Relaxed structures from a DFT study of these cases:
- the reaction N-H* + Ru(EtCp)2 → N-Ru(EtCp)* + EtCpH (Ru(EtCp)2 = bis(ethylcyclopentadienyl)ruthenium) at a full inhibitor layer of hexafluoroacetylacetone (enol) (bound by Hhfac + NH2* → C5HO2F6* + NH3; 1.7 per nm²), less one molecule per cell, on amorphous Si3N4 with 4.3 NH2 and 4.3 NH per nm²
- bis(ethylcyclopentadienyl)ruthenium adsorbed on a full inhibitor layer of hexafluoroacetylacetone (enol) (bound by Hhfac + NH2* → C5HO2F6* + NH3; 1.7 per nm²), less one molecule per cell, on amorphous Si3N4 with 4.3 NH2 and 4.3 NH per nm²
- the reaction [C5HF6O2]* + Ru(EtCp)2 → EtCp* + [C5HF6O2]Ru(EtCp) (Ru(EtCp)2 = bis(ethylcyclopentadienyl)ruthenium) at a full inhibitor layer of hexafluoroacetylacetone (enol) (bound by Hhfac + NH2* → C5HO2F6* + NH3; 1.7 per nm²), less one molecule per cell, on amorphous Si3N4 with 4.3 NH2 and 4.3 NH per nm²
- bis(ethylcyclopentadienyl)ruthenium adsorbed on a full inhibitor layer of hexafluoroacetylacetone (enol) (bound by Hhfac + NH2* → C5HO2F6* + NH3; 1.7 per nm²) on amorphous Si3N4 with 4.3 NH2 and 4.3 NH per nm²
- the reaction [C5HF6O2]* + Ru(EtCp)2 → EtCp* + [C5HF6O2]Ru(EtCp) (Ru(EtCp)2 = bis(ethylcyclopentadienyl)ruthenium) at a full inhibitor layer of hexafluoroacetylacetone (enol) (bound by Hhfac + NH2* → C5HO2F6* + NH3; 1.7 per nm²) on amorphous Si3N4 with 4.3 NH2 and 4.3 NH per nm²
- the reaction N-H* + Ru(EtCp)2 → N-Ru(EtCp)* + EtCpH (Ru(EtCp)2 = bis(ethylcyclopentadienyl)ruthenium) at a full inhibitor layer of hexafluoroacetylacetone (enol) (bound by Hhfac + NH2* → C5HO2F6* + NH3; 1.7 per nm²) on amorphous Si3N4 with 4.3 NH2 and 4.3 NH per nm²

They can include metastable forms and reference structures, such as a clean host or a free molecule. Learned potentials proposed many of the starting structures, and made any amorphous part.

A slab (C24F12H44N44O4RuSi31), relaxed in r2SCAN+rVV10 with the first 39 atoms held:
160
Lattice="10.7284 0 0 0.5929 10.8538 0 0 0 30" pbc="T T F"
H 2.188 4.547 6
H 5.754 2.33 6.18
H 10.494 4.261 6.169
H 3.997 7.335 6.398
H 6.981 8.052 6.418
H 3.483 2.948 6.589
H 6.258 10.457 6.727
H 5.228 4.859 6.786
Si 1.007 4.577 6.898
H 1.956 8.568 7.009
H 10.335 1.802 7.178
N 3.734 6.919 7.282
Si 5.192 1.868 7.478
N 3.711 2.662 7.536
N 8.811 6.255 7.483
H 2.967 10.382 7.474
N 5.474 0.144 7.553
H 8.732 0.884 7.606
H 11.187 8.916 7.608
N 0.959 6.191 7.706
Si 7.428 7.49 7.714
N 8.138 0.096 7.828
Si 4.791 5.75 7.882
Si 2.231 7.385 7.867
N 10.335 8.554 8.019
N 1.193 3.546 8.275
Si 10.277 6.88 8.401
N 3.258 10.443 8.433
Si 10.619 2.415 8.501
N 6.178 6.616 8.522
Si 6.697 0.455 8.707
N 6.376 2.136 8.839
Si 2.889 3.427 8.774
Si 9.291 9.658 8.783
Si 8.696 4.95 8.914
N 7.897 8.588 8.904
N 9.094 3.269 8.985
N 3.942 4.813 9.137
N 2.371 7.853 9.543
Si 2.259 0.799 9.613
N 0.535 1.129 9.556
Si 3.48 9.261 9.631
Si 7.502 3.027 9.842
N 9.8 5.969 9.786
N 7.271 4.736 9.884
N 3.071 2.266 10.002
N 4.98 8.644 10.02
Si 6.64 8.918 10.033
Si 6.422 6.192 10.208
N 7.1 10.528 10.346
N 9.64 10.507 10.324
Si 3.916 5.101 10.827
N 3.418 10.562 10.805
Si 10.526 0.251 10.895
Si 1.949 7.068 11.116
N 7.056 7.582 11.071
N 5.012 6.293 11.228
N 2.293 5.347 11.29
Si 10.029 5.736 11.442
N 7.805 2.463 11.463
Si 8.416 10.329 11.519
Si 3.666 2.456 11.625
N 4.634 3.805 11.609
Si 4.691 7.941 11.62
N 0.955 9.662 11.611
N 10.523 4.11 11.798
N 11.093 7.045 11.795
N 3.033 7.991 12.146
N 4.758 1.27 12.216
Si 4.399 10.71 12.237
N 10.513 1.352 12.264
Si 9.449 2.766 12.283
Si 1.434 4.255 12.399
N 8.938 8.846 12.401
H 5.096 4.018 12.49
N 8.672 5.965 12.471
Si 7.94 7.472 12.49
Si 10.63 8.574 12.474
Si 6.469 1.779 12.559
N 2.224 2.705 12.585
N 5.286 9.272 12.593
Si 2.147 9.362 12.833
N 7.4 0.388 12.9
Si 1.311 1.376 13.181
H 8.569 5.276 13.21
N 2.958 10.826 13.297
H 5.466 9.138 13.579
N 6.208 2.876 13.838
H 7.911 10.703 13.75
N 9.094 3.208 13.925
O 6.918 7.46 13.862
N 0.885 8.845 13.888
N 1.32 4.824 14.025
H 6.986 3.381 14.236
H 0.997 5.773 14.172
F 4.646 5.845 14.162
H 9.928 3.6 14.359
H 8.775 2.447 14.515
H 5.454 2.672 14.484
H 2.122 4.638 14.614
H 0.928 8.219 14.678
O 0.806 1.652 14.771
C 6.714 6.714 14.916
O 9.609 7.138 14.925
C 5.222 6.515 15.17
O 3.654 1.885 15.256
F 4.607 7.712 15.262
F 5.86 10.437 15.445
F 9.434 0.203 15.582
C 9.022 6.454 15.74
C 7.608 6.185 15.785
C 0.948 0.92 15.851
C 3.401 0.941 15.981
F 4.98 5.847 16.297
C 2.101 0.505 16.425
C 4.628 0.145 16.501
C 10.332 0.602 16.492
H 7.226 5.592 16.605
F 0.388 6.191 16.816
H 1.652 3.887 16.889
F 9.775 4.483 16.85
C 9.842 5.825 16.892
H 4.327 3.691 17.049
F 5.506 0.956 17.101
F 9.837 1.718 17.07
H 2.631 10.699 17.278
H 2.769 7.454 17.437
F 4.914 10.013 17.352
F 11.014 10.512 17.434
C 2.218 3.654 17.778
H 6.499 3.272 17.885
C 3.639 3.551 17.866
F 9.357 6.215 18.087
C 2.913 7.184 18.473
H 5.141 7.012 18.65
C 6.473 3.633 18.916
H 6.294 4.711 18.895
C 1.679 3.369 19.069
C 4.167 6.941 19.113
C 3.996 3.199 19.208
Ru 2.963 5.129 19.202
H 0.631 3.359 19.33
H 0.825 7.121 19.286
H 7.457 3.452 19.352
C 1.885 7.008 19.451
H 5.56 1.849 19.698
C 5.379 2.931 19.716
C 2.773 3.09 19.948
C 3.928 6.613 20.487
C 2.51 6.657 20.687
H 5.436 3.231 20.767
H 2.693 2.828 20.993
H 5.83 5.862 21.044
C 4.979 6.357 21.521
H 1.995 6.456 21.614
H 5.357 7.32 21.885
H 4.077 4.579 22.363
C 4.493 5.529 22.705
H 3.712 6.053 23.258
H 5.308 5.321 23.4

A slab (C24F12H44N44O4RuSi31), relaxed in r2SCAN+rVV10 with the first 39 atoms held:
160
Lattice="10.7284 0 0 0.5929 10.8538 0 0 0 30" pbc="T T F"
H 2.188 4.547 6
H 5.754 2.33 6.18
H 10.494 4.261 6.169
H 3.997 7.335 6.398
H 6.981 8.052 6.418
H 3.483 2.948 6.589
H 6.258 10.457 6.727
H 5.228 4.859 6.786
Si 1.007 4.577 6.898
H 1.956 8.568 7.009
H 10.335 1.802 7.178
N 3.734 6.919 7.282
Si 5.192 1.868 7.478
N 3.711 2.662 7.536
N 8.811 6.255 7.483
H 2.967 10.382 7.474
N 5.474 0.144 7.553
H 8.732 0.884 7.606
H 11.187 8.916 7.608
N 0.959 6.191 7.706
Si 7.428 7.49 7.714
N 8.138 0.096 7.828
Si 4.791 5.75 7.882
Si 2.231 7.385 7.867
N 10.335 8.554 8.019
N 1.193 3.546 8.275
Si 10.277 6.88 8.401
N 3.258 10.443 8.433
Si 10.619 2.415 8.501
N 6.178 6.616 8.522
Si 6.697 0.455 8.707
N 6.376 2.136 8.839
Si 2.889 3.427 8.774
Si 9.291 9.658 8.783
Si 8.696 4.95 8.914
N 7.897 8.588 8.904
N 9.094 3.269 8.985
N 3.942 4.813 9.137
N 2.371 7.853 9.543
Si 2.258 0.799 9.613
N 0.534 1.128 9.555
Si 3.481 9.262 9.632
Si 7.501 3.027 9.841
N 9.8 5.969 9.786
N 7.271 4.736 9.883
N 3.072 2.264 10.001
N 4.981 8.648 10.027
Si 6.642 8.917 10.034
Si 6.421 6.193 10.207
N 7.101 10.529 10.348
N 9.64 10.504 10.325
Si 3.915 5.102 10.826
N 3.417 10.562 10.806
Si 10.526 0.249 10.895
Si 1.949 7.069 11.117
N 7.056 7.581 11.073
N 5.009 6.296 11.222
N 2.292 5.348 11.29
Si 10.03 5.736 11.442
N 7.806 2.461 11.461
Si 8.416 10.329 11.521
Si 3.664 2.456 11.624
N 4.632 3.804 11.607
Si 4.691 7.942 11.624
N 0.954 9.662 11.614
N 10.522 4.11 11.794
N 11.093 7.046 11.796
N 3.031 7.992 12.147
N 4.757 1.27 12.22
Si 4.396 10.71 12.241
N 10.511 1.352 12.262
Si 9.448 2.766 12.28
Si 1.433 4.253 12.397
N 8.936 8.846 12.406
H 5.099 4.015 12.487
N 8.675 5.965 12.471
Si 7.939 7.471 12.493
Si 10.629 8.573 12.476
Si 6.469 1.781 12.559
N 2.219 2.703 12.579
N 5.283 9.271 12.608
Si 2.145 9.362 12.837
N 7.399 0.39 12.902
Si 1.308 1.377 13.18
H 8.571 5.275 13.208
N 2.956 10.827 13.3
H 5.436 9.13 13.599
N 6.211 2.889 13.828
H 7.915 10.705 13.753
N 9.097 3.208 13.923
O 6.928 7.447 13.873
N 0.883 8.846 13.892
N 1.322 4.817 14.025
F 4.671 5.824 14.057
H 6.996 3.384 14.224
H 1.026 5.772 14.182
H 9.932 3.606 14.35
H 8.787 2.446 14.517
H 5.456 2.698 14.477
H 2.107 4.594 14.623
H 0.922 8.223 14.684
O 0.795 1.646 14.769
C 6.73 6.644 14.889
O 9.624 7.128 14.956
C 5.242 6.401 15.121
O 3.613 1.98 15.248
F 4.616 7.579 15.321
F 9.431 0.22 15.546
C 7.629 6.1 15.744
C 9.037 6.404 15.736
C 0.952 0.912 15.845
F 5.565 10.175 15.867
C 3.397 1.077 16.034
F 5.008 5.627 16.179
C 2.112 0.566 16.447
C 10.344 0.53 16.473
H 7.251 5.461 16.531
C 4.633 0.373 16.654
F 5.688 1.188 16.701
F 9.759 4.418 16.849
F 0.398 6.103 16.82
C 9.846 5.759 16.889
H 1.734 3.8 17.041
F 9.86 1.584 17.166
H 4.41 3.601 17.186
H 2.738 7.416 17.242
F 11.045 10.355 17.319
H 2.661 10.769 17.309
C 2.31 3.651 17.942
F 5.007 10.752 17.885
H 6.607 3.268 18.032
C 3.732 3.545 18.02
F 9.362 6.159 18.081
H 5.189 7.111 18.335
C 2.953 7.246 18.286
H 6.392 4.8 18.891
C 4.248 7.077 18.863
C 6.58 3.732 19.021
Ru 3.081 5.264 19.198
H 0.923 7.235 19.232
C 1.789 3.506 19.262
C 1.993 7.151 19.338
C 4.106 3.337 19.386
H 0.746 3.532 19.538
H 7.566 3.605 19.47
C 5.495 3.105 19.893
H 5.671 2.024 19.962
C 2.894 3.314 20.15
C 4.102 6.879 20.273
C 2.698 6.925 20.558
H 6.044 6.199 20.783
H 5.569 3.491 20.914
H 2.827 3.165 21.217
C 5.218 6.736 21.259
H 2.247 6.807 21.531
H 5.607 7.734 21.498
H 4.373 5.059 22.334
C 4.817 6.033 22.55
H 4.082 6.617 23.106
H 5.68 5.885 23.199

A slab (C24F12H44N44O4RuSi31), relaxed in r2SCAN+rVV10 with the first 39 atoms held:
160
Lattice="10.7284 0 0 0.5929 10.8538 0 0 0 30" pbc="T T F"
H 2.188 4.547 6
H 5.754 2.33 6.18
H 10.494 4.261 6.169
H 3.997 7.335 6.398
H 6.981 8.052 6.418
H 3.483 2.948 6.589
H 6.258 10.457 6.727
H 5.228 4.859 6.786
Si 1.007 4.577 6.898
H 1.956 8.568 7.009
H 10.335 1.802 7.178
N 3.734 6.919 7.282
Si 5.192 1.868 7.478
N 3.711 2.662 7.536
N 8.811 6.255 7.483
H 2.967 10.382 7.474
N 5.474 0.144 7.553
H 8.732 0.884 7.606
H 11.187 8.916 7.608
N 0.959 6.191 7.706
Si 7.428 7.49 7.714
N 8.138 0.096 7.828
Si 4.791 5.75 7.882
Si 2.231 7.385 7.867
N 10.335 8.554 8.019
N 1.193 3.546 8.275
Si 10.277 6.88 8.401
N 3.258 10.443 8.433
Si 10.619 2.415 8.501
N 6.178 6.616 8.522
Si 6.697 0.455 8.707
N 6.376 2.136 8.839
Si 2.889 3.427 8.774
Si 9.291 9.658 8.783
Si 8.696 4.95 8.914
N 7.897 8.588 8.904
N 9.094 3.269 8.985
N 3.942 4.813 9.137
N 2.371 7.853 9.543
Si 2.26 0.799 9.613
N 0.535 1.129 9.556
Si 3.481 9.261 9.631
Si 7.501 3.027 9.842
N 9.8 5.969 9.786
N 7.271 4.736 9.883
N 3.072 2.265 10.003
N 4.981 8.645 10.022
Si 6.641 8.917 10.034
Si 6.422 6.193 10.208
N 7.101 10.529 10.347
N 9.64 10.508 10.324
Si 3.916 5.101 10.827
N 3.42 10.562 10.805
Si 10.527 0.251 10.895
Si 1.949 7.068 11.116
N 7.056 7.581 11.073
N 5.01 6.295 11.223
N 2.292 5.347 11.291
Si 10.029 5.736 11.442
N 7.805 2.463 11.464
Si 8.417 10.331 11.519
Si 3.665 2.456 11.626
N 4.632 3.805 11.61
Si 4.691 7.941 11.621
N 0.956 9.662 11.61
N 10.522 4.11 11.796
N 11.094 7.046 11.796
N 3.032 7.992 12.145
N 4.758 1.27 12.219
Si 4.4 10.71 12.238
N 10.512 1.352 12.264
Si 9.449 2.767 12.282
Si 1.434 4.254 12.4
N 8.939 8.848 12.4
H 5.095 4.019 12.491
N 8.673 5.966 12.471
Si 7.942 7.474 12.491
Si 10.631 8.575 12.473
Si 6.469 1.781 12.561
N 2.221 2.704 12.584
N 5.285 9.27 12.598
Si 2.147 9.363 12.832
N 7.4 0.389 12.902
Si 1.31 1.376 13.181
H 8.572 5.28 13.212
N 2.959 10.826 13.296
H 5.457 9.134 13.585
N 6.209 2.882 13.836
H 7.91 10.703 13.751
N 9.097 3.208 13.925
O 6.937 7.468 13.874
N 0.884 8.849 13.888
N 1.319 4.816 14.027
F 4.65 5.906 14.106
H 6.991 3.384 14.233
H 1.013 5.768 14.188
H 9.932 3.606 14.354
H 8.786 2.446 14.519
H 5.454 2.685 14.483
H 2.099 4.592 14.632
H 0.925 8.223 14.678
O 0.806 1.642 14.774
C 6.733 6.694 14.908
O 9.638 7.121 14.948
C 5.242 6.488 15.157
O 3.637 1.928 15.26
F 4.643 7.682 15.346
F 5.826 10.423 15.462
F 9.426 0.236 15.564
C 9.04 6.424 15.744
C 0.957 0.899 15.845
C 7.627 6.149 15.768
C 3.407 0.979 15.987
F 5.001 5.736 16.229
C 2.116 0.507 16.422
C 4.651 0.21 16.507
C 10.347 0.549 16.484
H 7.242 5.535 16.57
F 0.398 6.115 16.833
F 9.744 4.441 16.869
C 9.842 5.781 16.902
F 5.562 1.052 17.005
H 4.303 3.649 17.07
H 1.62 3.775 17.125
F 9.879 1.622 17.158
F 11.033 10.387 17.348
H 2.659 10.69 17.267
H 2.701 7.37 17.361
F 4.971 10.144 17.438
H 6.56 3.391 17.76
C 3.69 3.533 17.948
C 2.263 3.597 17.975
F 9.361 6.191 18.092
H 5.157 7.075 18.448
C 2.917 7.175 18.401
C 6.602 3.776 18.782
H 6.389 4.847 18.753
C 4.216 7.01 18.975
H 7.621 3.632 19.144
Ru 3.079 5.171 19.242
C 4.168 3.276 19.274
C 1.841 3.381 19.323
H 0.884 7.079 19.341
C 1.957 7.023 19.449
H 5.807 1.988 19.672
C 5.594 3.064 19.679
H 0.821 3.375 19.676
C 3.013 3.185 20.121
C 4.072 6.754 20.378
H 5.722 3.393 20.715
C 2.666 6.764 20.663
H 6.046 6.141 20.838
H 3.03 3 21.185
C 5.196 6.597 21.354
H 2.215 6.589 21.628
H 5.531 7.595 21.664
H 4.471 4.795 22.304
C 4.839 5.781 22.59
H 5.708 5.654 23.237
H 4.059 6.27 23.176

A slab (C24F12H44N44O4RuSi31), relaxed in r2SCAN+rVV10 with the first 39 atoms held:
160
Lattice="10.7284 0 0 0.5929 10.8538 0 0 0 30" pbc="T T F"
H 2.188 4.547 6
H 5.754 2.33 6.18
H 10.494 4.261 6.169
H 3.997 7.335 6.398
H 6.981 8.052 6.417
H 3.483 2.948 6.589
H 6.258 10.457 6.727
H 5.228 4.859 6.786
Si 1.007 4.577 6.898
H 1.956 8.568 7.009
H 10.335 1.802 7.178
N 3.734 6.919 7.282
Si 5.192 1.868 7.478
N 3.711 2.662 7.536
N 8.811 6.255 7.483
H 2.967 10.382 7.474
N 5.474 0.144 7.553
H 8.732 0.884 7.606
H 11.187 8.916 7.608
N 0.959 6.191 7.706
Si 7.428 7.49 7.714
N 8.138 0.096 7.828
Si 4.791 5.75 7.882
Si 2.231 7.385 7.867
N 10.335 8.554 8.019
N 1.193 3.546 8.275
Si 10.277 6.88 8.401
N 3.258 10.443 8.433
Si 10.619 2.415 8.501
N 6.178 6.616 8.522
Si 6.697 0.455 8.707
N 6.376 2.136 8.839
Si 2.889 3.427 8.774
Si 9.291 9.658 8.783
Si 8.696 4.95 8.914
N 7.897 8.588 8.904
N 9.094 3.269 8.985
N 3.942 4.813 9.137
N 2.371 7.853 9.543
Si 2.253 0.798 9.614
N 0.529 1.149 9.584
Si 3.475 9.26 9.633
N 9.802 5.966 9.785
Si 7.488 3.025 9.869
N 7.27 4.743 9.887
N 3.075 2.267 9.999
N 4.973 8.628 9.98
Si 6.619 8.925 10.002
Si 6.42 6.199 10.217
N 7.096 10.523 10.334
N 9.648 10.51 10.313
Si 3.933 5.099 10.825
N 3.397 10.561 10.805
Si 10.514 0.275 10.921
Si 1.984 7.085 11.107
N 6.987 7.631 11.12
N 5.016 6.289 11.242
N 2.32 5.366 11.281
Si 10.053 5.737 11.443
N 7.77 2.464 11.498
Si 8.42 10.286 11.475
Si 3.672 2.45 11.615
N 4.65 3.799 11.624
Si 4.751 7.96 11.624
N 0.944 9.685 11.624
N 10.564 4.112 11.812
N 0.394 7.053 11.758
N 3.063 8.034 12.128
N 4.742 1.255 12.199
N 10.465 1.373 12.322
Si 9.407 2.822 12.294
Si 4.346 10.724 12.252
Si 1.481 4.294 12.4
N 8.674 5.966 12.439
N 8.965 8.819 12.377
H 5.062 4.065 12.512
Si 7.947 7.464 12.505
Si 10.65 8.553 12.452
N 2.226 2.709 12.574
N 5.223 9.303 12.644
Si 6.449 1.722 12.673
Si 2.139 9.375 12.835
H 6.183 9.559 12.84
N 7.286 0.237 12.856
Si 1.284 1.415 13.176
H 8.613 5.28 13.195
N 2.306 0.012 13.291
H 8.303 10.813 13.724
N 8.92 3.327 13.832
N 1.629 5.04 13.943
H 1.634 6.052 13.916
O 6.901 7.461 13.857
N 0.887 8.811 13.883
N 6.178 2.526 14.139
H 5.169 2.576 14.211
H 7.988 3.181 14.203
H 5.891 4.777 14.397
H 9.592 3.537 14.556
H 0.974 8.141 14.631
H 0.984 4.752 14.669
O 0.852 1.904 14.79
F 4.392 7.574 14.791
O 9.618 7.122 14.945
H 8.782 0.949 15.092
C 6.765 7.854 15.093
H 6.853 10.725 15.118
C 5.841 4.927 15.472
C 5.316 8.181 15.528
F 5.076 9.499 15.484
F 3.495 1.002 15.566
H 5.516 5.946 15.667
C 8.096 0.891 15.924
H 3.917 3.75 15.897
H 8.092 4.962 15.921
C 9.107 7.695 15.888
C 6.779 0.297 15.955
C 1.347 1.835 15.993
C 7.72 8.027 16.044
F 2.514 10.387 16.004
C 4.933 3.973 16.206
O 10.36 4.364 16.163
C 7.115 4.588 16.192
C 2.391 0.747 16.277
Ru 6.641 2.458 16.311
F 5.12 7.82 16.817
F 10.364 9.428 16.911
H 7.396 8.4 17.004
C 1.026 2.632 17.052
C 10.901 3.78 17.084
F 0.429 7.42 17.078
C 10.03 8.133 17.058
C 8.343 1.408 17.214
C 6.249 0.436 17.251
H 9.25 1.888 17.542
C 5.385 3.822 17.528
C 6.775 4.201 17.522
H 5.275 0.104 17.577
F 2.769 0.729 17.575
C 7.206 1.143 18.045
H 1.472 2.359 17.996
F 9.433 8.014 18.259
H 3.489 3.507 18.386
H 7.433 4.198 18.379
C 10.68 4.335 18.518
F 9.763 5.294 18.538
C 4.532 3.432 18.701
H 4.69 2.389 18.979
F 1.097 4.827 19.022
F 10.265 3.354 19.356
C 7.182 1.359 19.523
H 4.613 5.383 19.645
H 7.62 2.331 19.767
H 9.012 0.243 19.885
H 6.157 1.363 19.896
C 4.767 4.335 19.909
H 8.141 10.127 20.016
C 7.976 0.254 20.228
H 5.784 4.232 20.29
H 4.078 4.084 20.717
H 7.973 0.404 21.309

A slab (C17F12H34N44O4RuSi31), relaxed in r2SCAN+rVV10 with the first 39 atoms held:
143
Lattice="10.7284 0 0 0.5929 10.8538 0 0 0 30" pbc="T T F"
H 2.188 4.547 6
H 5.754 2.33 6.18
H 10.494 4.261 6.169
H 3.997 7.335 6.398
H 6.981 8.052 6.417
H 3.483 2.948 6.589
H 6.258 10.457 6.727
H 5.228 4.859 6.786
Si 1.007 4.577 6.898
H 1.956 8.568 7.009
H 10.335 1.802 7.178
N 3.734 6.919 7.282
Si 5.192 1.868 7.478
N 3.711 2.662 7.536
N 8.811 6.255 7.483
H 2.967 10.382 7.474
N 5.474 0.144 7.553
H 8.732 0.884 7.606
H 11.187 8.916 7.608
N 0.959 6.191 7.706
Si 7.428 7.49 7.714
N 8.138 0.096 7.828
Si 4.791 5.75 7.882
Si 2.231 7.385 7.867
N 10.335 8.554 8.019
N 1.193 3.546 8.275
Si 10.277 6.88 8.401
N 3.258 10.443 8.433
Si 10.619 2.415 8.501
N 6.178 6.616 8.522
Si 6.697 0.455 8.707
N 6.376 2.136 8.839
Si 2.889 3.427 8.774
Si 9.291 9.658 8.783
Si 8.696 4.95 8.914
N 7.897 8.588 8.904
N 9.094 3.269 8.985
N 3.942 4.813 9.137
N 2.371 7.853 9.543
Si 2.252 0.795 9.616
N 0.53 1.148 9.586
Si 3.478 9.257 9.632
N 9.806 5.964 9.785
Si 7.491 3.029 9.853
N 7.27 4.744 9.884
N 3.069 2.268 9.998
N 4.977 8.633 9.998
Si 6.626 8.925 10.014
Si 6.418 6.199 10.214
N 7.104 10.524 10.339
N 9.65 10.51 10.317
Si 3.924 5.101 10.822
N 3.398 10.553 10.804
Si 10.518 0.271 10.924
Si 1.979 7.087 11.113
N 6.998 7.62 11.119
N 5.011 6.289 11.23
N 2.313 5.364 11.293
Si 10.061 5.73 11.442
N 7.766 2.466 11.476
Si 8.427 10.289 11.491
Si 3.664 2.452 11.61
N 4.651 3.8 11.624
Si 4.744 7.952 11.637
N 0.953 9.679 11.62
N 10.557 4.098 11.806
N 0.392 7.052 11.775
N 4.741 1.246 12.149
N 3.059 8.027 12.134
Si 4.359 10.712 12.245
N 10.475 1.37 12.33
Si 9.405 2.811 12.304
Si 1.47 4.287 12.409
N 8.694 5.953 12.448
N 8.962 8.819 12.378
H 5.029 4.118 12.508
Si 7.964 7.448 12.496
Si 10.65 8.563 12.465
Si 6.437 1.723 12.583
N 2.233 2.714 12.582
N 5.209 9.283 12.676
Si 2.146 9.378 12.84
N 7.318 0.287 12.854
H 6.128 9.468 13.051
Si 1.296 1.411 13.183
H 8.613 5.245 13.184
N 2.324 0.014 13.288
N 8.905 3.326 13.843
H 8.164 10.827 13.775
O 6.982 7.452 13.882
N 0.889 8.846 13.887
N 1.571 5.011 13.966
H 1.412 6.011 13.987
N 6.142 2.502 14.085
H 5.207 2.91 14.101
H 7.994 3.098 14.229
F 4.877 5.77 14.161
H 9.585 3.507 14.569
H 1.041 4.59 14.72
H 0.926 8.24 14.69
O 0.911 1.851 14.814
C 6.787 6.845 15.027
O 9.695 7.216 14.988
C 5.322 6.457 15.221
F 3.74 1.422 15.285
H 9.024 0.905 15.444
F 4.558 7.551 15.353
H 7.85 9.682 15.559
Ru 6.281 1.507 15.816
C 1.51 1.836 15.976
C 7.654 6.655 16.049
C 9.038 7.05 15.996
F 3.191 10.549 16.009
C 8.203 0.794 16.141
C 2.788 0.996 16.164
C 7.858 10.551 16.204
O 10.151 4.035 16.342
F 5.14 5.694 16.308
H 7.266 6.246 16.97
C 1.094 2.494 17.091
C 7.836 1.708 17.187
C 10.752 3.44 17.217
C 9.752 7.375 17.335
F 10.123 8.665 17.316
C 6.968 10.785 17.303
F 3.319 1.171 17.385
H 8.28 2.673 17.368
F 10.861 6.639 17.483
H 6.136 10.157 17.585
C 6.719 1.169 17.914
H 1.631 2.284 18.003
H 5.011 3.403 17.989
F 8.974 7.19 18.41
H 6.59 3.877 18.617
C 10.391 3.743 18.699
C 5.694 3.293 18.835
F 9.28 4.473 18.789
C 6.032 1.823 19.07
H 5.122 1.263 19.301
F 0.661 4.41 19.301
F 10.193 2.604 19.389
H 5.219 3.729 19.716
H 6.68 1.736 19.951

A slab (C19F6H45N45O2RuSi31), relaxed in r2SCAN+rVV10 with the first 39 atoms held:
149
Lattice="10.7284 0 0 0.5929 10.8538 0 0 0 27.5" pbc="T T F"
H 2.188 4.547 6
H 5.754 2.33 6.18
H 10.494 4.261 6.169
H 3.997 7.335 6.398
H 6.981 8.052 6.417
H 3.483 2.948 6.589
H 6.258 10.457 6.727
H 5.228 4.859 6.786
Si 1.007 4.577 6.898
H 1.956 8.568 7.009
H 10.335 1.802 7.178
N 3.734 6.919 7.282
Si 5.192 1.868 7.478
N 3.711 2.662 7.536
N 8.811 6.255 7.483
H 2.967 10.382 7.474
N 5.474 0.144 7.553
H 8.732 0.884 7.605
H 11.187 8.916 7.608
N 0.959 6.191 7.706
Si 7.428 7.49 7.714
N 8.138 0.096 7.828
Si 4.791 5.75 7.882
Si 2.231 7.385 7.867
N 10.335 8.554 8.019
N 1.193 3.546 8.275
Si 10.277 6.88 8.401
N 3.258 10.443 8.433
Si 10.619 2.415 8.501
N 6.178 6.616 8.522
Si 6.697 0.455 8.707
N 6.376 2.136 8.839
Si 2.889 3.427 8.774
Si 9.291 9.658 8.783
Si 8.696 4.95 8.914
N 7.897 8.588 8.904
N 9.094 3.269 8.985
N 3.942 4.813 9.137
N 2.371 7.853 9.543
Si 2.267 0.796 9.615
N 0.543 1.135 9.557
Si 3.486 9.259 9.631
Si 7.498 3.028 9.841
N 9.792 5.975 9.784
N 7.276 4.741 9.895
N 3.081 2.262 9.999
N 4.983 8.63 9.993
Si 6.641 8.922 10.039
Si 6.425 6.201 10.218
N 7.106 10.533 10.346
N 9.646 10.52 10.312
Si 3.921 5.091 10.827
N 3.427 10.561 10.812
Si 10.526 0.26 10.886
Si 1.967 7.061 11.099
N 7.019 7.6 11.115
N 5.01 6.282 11.241
N 2.298 5.338 11.29
Si 10.026 5.748 11.44
N 7.797 2.457 11.459
Si 8.43 10.333 11.514
Si 3.664 2.448 11.623
N 4.634 3.794 11.61
Si 4.722 7.944 11.61
N 0.963 9.679 11.612
N 10.509 4.11 11.772
N 0.386 7.042 11.765
N 3.044 7.998 12.118
N 4.749 1.27 12.242
N 10.493 1.356 12.257
Si 9.434 2.775 12.272
Si 4.394 10.708 12.26
Si 1.419 4.24 12.373
Si 10.647 8.566 12.432
N 8.974 8.858 12.366
H 5.11 4.008 12.484
N 8.722 6.025 12.511
Si 6.465 1.776 12.558
N 2.207 2.693 12.562
Si 7.922 7.516 12.558
N 5.252 9.277 12.597
Si 2.153 9.355 12.821
N 7.391 0.381 12.898
Si 1.29 1.375 13.162
H 8.564 5.324 13.227
N 2.938 10.832 13.311
H 5.821 9.132 13.427
N 6.216 2.883 13.826
H 7.914 10.698 13.751
N 9.079 3.219 13.911
N 0.893 8.786 13.876
N 1.293 4.788 14.004
N 7.07 7.688 14.044
H 3.302 6.569 14.089
H 6.986 3.414 14.205
H 1.05 5.758 14.153
H 9.902 3.643 14.338
H 6.385 7 14.335
H 8.772 2.462 14.51
H 5.438 2.741 14.456
H 2.042 4.534 14.636
H 1.043 8.1 14.605
O 0.749 1.667 14.748
H 7.627 7.956 14.844
C 3.88 6.67 14.994
O 3.526 2.249 15.267
H 3.932 8.891 15.295
H 4.409 4.553 15.518
C 4.219 7.904 15.631
C 4.475 5.608 15.745
F 5.858 10.761 15.653
F 9.519 0.049 15.765
C 0.95 1.029 15.868
C 3.383 1.296 16.013
H 7.516 4.837 16.258
H 11.047 5.854 16.31
C 2.136 0.721 16.448
C 4.685 0.686 16.59
C 10.361 0.714 16.563
C 5.19 6.178 16.847
C 5.027 7.599 16.77
F 5.558 1.644 16.915
F 9.754 1.873 16.902
Ru 3.06 6.697 17.013
H 0.708 8.456 16.959
H 1.427 3.548 17.082
C 0.922 6.231 17.124
H 7.955 6.325 17.101
C 7.512 5.335 17.232
H 2.131 0.089 17.324
C 1.121 7.601 17.472
H 5.453 8.314 17.458
F 10.527 0.002 17.685
F 5.074 10.78 17.679
C 6.088 5.438 17.786
H 8.158 4.765 17.903
H 5.694 4.434 17.956
H 3.715 3.521 18.066
C 1.593 3.915 18.1
C 1.624 5.411 18.062
C 1.954 7.639 18.631
C 2.848 3.286 18.685
H 0.718 3.598 18.683
H 2.75 2.201 18.752
H 6.102 5.941 18.757
C 2.262 6.291 18.996
H 2.285 8.527 19.148
H 3.048 3.653 19.694
H 2.869 5.992 19.837
